Relaxed crystal structures

LuFeB2 (Pnma), relaxed in r2SCAN:
{"group": "Pnma", "cell": {"a": 5.721, "b": 5.098, "c": 6.085}, "sites": [["Lu", "4c", 0.0065, 0.25, 0.1584], ["Fe", "4c", 0.1799, 0.25, 0.6833], ["B", "8d", 0.132, 0.5796, 0.458]]}

LuFeB2 (Pnma), relaxed in PBE:
{"group": "Pnma", "cell": {"a": 5.691, "b": 5.108, "c": 6.046}, "sites": [["Lu", "4c", 0.0058, 0.25, 0.1588], ["Fe", "4c", 0.1787, 0.25, 0.6807], ["B", "8d", 0.1323, 0.5804, 0.4583]]}

UReB2 (Pnma), relaxed in r2SCAN:
{"group": "Pnma", "cell": {"a": 5.833, "b": 5.295, "c": 6.502}, "sites": [["U", "4c", 0.0055, 0.25, 0.1618], ["Re", "4c", 0.1835, 0.25, 0.6891], ["B", "8d", 0.1335, 0.5823, 0.4656]]}

UMoB2 (Pnma), relaxed in r2SCAN:
{"group": "Pnma", "cell": {"a": 5.852, "b": 5.338, "c": 6.616}, "sites": [["U", "4c", 0.0062, 0.25, 0.1642], ["Mo", "4c", 0.1896, 0.25, 0.6867], ["B", "8d", 0.1299, 0.582, 0.4675]]}

PaRuB2 (Pnma), relaxed in r2SCAN:
{"group": "Pnma", "cell": {"a": 5.939, "b": 5.35, "c": 6.364}, "sites": [["Pa", "4c", -0.0053, 0.25, 0.157], ["Ru", "4c", 0.1921, 0.25, 0.673], ["B", "8d", 0.1287, 0.5878, 0.4584]]}

PaVB2 (Pnma), relaxed in r2SCAN:
{"group": "Pnma", "cell": {"a": 5.77, "b": 5.317, "c": 6.542}, "sites": [["Pa", "4c", 0.0018, 0.25, 0.16], ["V", "4c", 0.1871, 0.25, 0.6859], ["B", "8d", 0.1315, 0.579, 0.4637]]}
